Relaxed surfaces of TiHf2N2 (R-3m)

Miller indices refer to the conventional cell with roughly a = 3.1 Å, c = 22.9 Å. A slab's termination, or an adsorbate's site, needn't be the most stable one. Unless it was free, the lattice is the bulk crystal's, which may come from another functional.

A (01-15) slab (8 Hf, 8 N and 4 Ti atoms), relaxed in r2SCAN:
20
Lattice="3.1492 0 0 1.5746 8.8165 0 0 0 22.557" pbc="T T F"
Hf 1.575 6.135 7.543
N 3.149 4.658 7.626
N 3.149 1.7 7.921
Ti 1.575 3.193 7.998
Hf 1.575 0.244 8.052
Hf 3.149 4.876 9.894
N 1.575 3.281 10.013
N 1.575 0.309 10.215
Ti 3.149 1.797 10.195
Hf 1.575 7.516 10.327
Hf 1.575 3.466 12.23
N 3.149 1.856 12.342
Ti 1.575 0.369 12.362
N 1.575 7.701 12.545
Hf 3.149 6.107 12.663
Hf 3.149 1.922 14.505
N 1.575 0.465 14.636
Ti 1.575 7.79 14.559
N 3.149 6.325 14.931
Hf 1.575 4.847 15.014

A (01-15) slab with H added as an adsorbate (1 H, 16 Hf, 16 N and 8 Ti atoms), relaxed in r2SCAN with the first 20 atoms held:
41
Lattice="6.2984 0 0 1.5746 8.8165 0 0 0 22.557" pbc="T T F"
Hf 1.575 6.135 6.293
Hf 4.724 6.135 6.293
N 3.149 4.658 6.376
N 6.298 4.658 6.376
N 3.149 1.7 6.671
N 6.298 1.7 6.671
Ti 1.575 3.193 6.748
Ti 4.724 3.193 6.748
Hf 1.575 0.244 6.802
Hf 4.724 0.244 6.802
Hf 3.149 4.876 8.644
Hf 6.298 4.876 8.644
N 1.575 3.281 8.763
N 4.724 3.281 8.763
Ti 3.149 1.797 8.945
Ti 6.298 1.797 8.945
N 1.575 0.309 8.965
N 4.724 0.309 8.965
Hf 1.575 7.516 9.077
Hf 4.724 7.516 9.077
Hf 1.573 3.466 10.978
Hf 4.722 3.464 10.976
Ti 1.573 0.37 11.111
Ti 4.726 0.37 11.113
N 3.149 1.857 11.09
N 6.299 1.854 11.111
N 1.574 7.702 11.298
N 4.723 7.699 11.297
Hf 3.15 6.106 11.415
Hf 6.3 6.101 11.418
Hf 3.148 1.91 13.243
Hf 6.298 1.965 13.267
Ti 1.579 7.795 13.311
Ti 4.718 7.777 13.309
N 1.561 0.474 13.379
N 4.735 0.473 13.381
N 3.147 6.334 13.677
N 6.297 6.334 13.676
Hf 1.578 4.841 13.767
Hf 4.718 4.835 13.764
H 6.299 3.656 14.5

A (01-15) slab (16 Hf, 16 N and 8 Ti atoms), relaxed in HSE06+D4 with the first 20 atoms held:
40
Lattice="6.2984 0 0 1.5746 8.8165 0 0 0 22.557" pbc="T T F"
Hf 1.575 6.135 6.293
Hf 4.724 6.135 6.293
N 3.149 4.658 6.376
N 6.298 4.658 6.376
N 3.149 1.7 6.671
N 6.298 1.7 6.671
Ti 1.575 3.193 6.748
Ti 4.724 3.193 6.748
Hf 1.575 0.244 6.802
Hf 4.724 0.244 6.802
Hf 3.149 4.876 8.644
Hf 6.298 4.876 8.644
N 1.575 3.281 8.763
N 4.724 3.281 8.763
Ti 3.149 1.797 8.945
Ti 6.298 1.797 8.945
N 1.575 0.309 8.965
N 4.724 0.309 8.965
Hf 1.575 7.516 9.077
Hf 4.724 7.516 9.077
Hf 1.573 3.469 10.958
Hf 4.722 3.469 10.958
Ti 1.574 0.378 11.072
Ti 4.723 0.378 11.072
N 3.148 1.844 11.06
N 6.297 1.844 11.06
N 1.573 7.719 11.271
N 4.722 7.719 11.271
Hf 3.148 6.112 11.392
Hf 6.298 6.112 11.392
Hf 3.148 1.912 13.214
Hf 6.297 1.912 13.214
N 1.573 0.46 13.339
N 4.722 0.46 13.339
Ti 1.571 7.805 13.256
Ti 4.721 7.805 13.256
N 3.146 6.351 13.65
N 6.295 6.351 13.65
Hf 1.572 4.872 13.736
Hf 4.721 4.872 13.736

A (01-15) slab with H added as an adsorbate (1 H, 16 Hf, 16 N and 8 Ti atoms), relaxed in HSE06+D4 with the first 20 atoms held:
41
Lattice="6.2984 0 0 1.5746 8.8165 0 0 0 22.557" pbc="T T F"
Hf 1.575 6.135 6.293
Hf 4.724 6.135 6.293
N 3.149 4.658 6.376
N 6.298 4.658 6.376
N 3.149 1.7 6.671
N 6.298 1.7 6.671
Ti 1.575 3.193 6.748
Ti 4.724 3.193 6.748
Hf 1.575 0.244 6.802
Hf 4.724 0.244 6.802
Hf 3.149 4.876 8.644
Hf 6.298 4.876 8.644
N 1.575 3.281 8.763
N 4.724 3.281 8.763
Ti 3.149 1.797 8.945
Ti 6.298 1.797 8.945
N 1.575 0.309 8.965
N 4.724 0.309 8.965
Hf 1.575 7.516 9.077
Hf 4.724 7.516 9.077
Hf 1.573 3.469 10.955
Hf 4.721 3.468 10.953
Ti 1.573 0.384 11.072
Ti 4.725 0.384 11.073
N 3.148 1.846 11.062
N 6.298 1.841 11.082
N 1.573 7.722 11.28
N 4.722 7.719 11.277
Hf 3.149 6.112 11.392
Hf 6.298 6.108 11.395
Hf 3.148 1.909 13.21
Hf 6.296 1.964 13.228
N 1.558 0.473 13.33
N 4.735 0.472 13.329
Ti 1.581 7.812 13.259
Ti 4.712 7.793 13.257
N 3.146 6.368 13.641
N 6.295 6.362 13.64
Hf 1.577 4.866 13.736
Hf 4.716 4.861 13.733
H 6.295 3.67 14.452
